Relaxed surfaces of CaPt3As (P4/nmm)

Miller indices refer to the conventional cell with roughly a = 5.7 Å, c = 5.7 Å. A slab's termination, or an adsorbate's site, needn't be the most stable one. Unless it was free, the lattice is the bulk crystal's, which may come from another functional.

A (001) slab (4 As, 4 Ca and 12 Pt atoms), relaxed in RPBE with the first 13 atoms held:
20
Lattice="5.8297 0 0 0 5.8297 0 0 0 25.9266" pbc="T T F"
Pt 4.372 4.372 6.287
Ca 4.372 1.457 7.392
Ca 1.457 4.372 7.392
Pt 1.457 1.457 8.04
As 4.372 4.372 8.643
Pt 0 0 10.031
Pt 2.915 0 10.031
Pt 0 2.915 10.031
Pt 2.915 2.915 10.031
As 1.457 1.457 11.446
Pt 4.372 4.372 11.981
Ca 4.372 1.457 12.891
Ca 1.457 4.372 12.891
Pt 1.457 1.457 13.744
As 4.372 4.372 14.349
Pt 0.014 0.014 15.685
Pt 2.901 0.014 15.685
Pt 0.014 2.901 15.685
Pt 2.901 2.901 15.685
As 1.457 1.457 17.139

A (001) slab with CO added as an adsorbate (4 As, 1 C, 4 Ca, 1 O and 12 Pt atoms), relaxed in RPBE with the first 15 atoms held:
22
Lattice="5.8297 0 0 0 5.8297 0 0 0 25.9266" pbc="T T F"
As 1.457 1.457 6.289
Pt 0.003 0.003 7.719
Pt 2.912 0.003 7.719
Pt 0.003 2.912 7.719
Pt 2.912 2.912 7.719
As 4.372 4.372 9.09
Pt 1.457 1.457 9.624
Ca 4.372 1.457 10.535
Ca 1.457 4.372 10.535
Pt 4.372 4.372 11.446
As 1.457 1.457 11.981
Pt 0 0 13.395
Pt 2.915 0 13.395
Pt 0 2.915 13.395
Pt 2.915 2.915 13.395
As 4.372 4.372 14.801
Pt 1.458 1.457 15.418
Ca 4.372 1.458 15.894
Ca 1.457 4.372 15.894
Pt 4.371 4.374 17.157
C 1.458 1.458 17.267
O 1.458 1.459 18.444
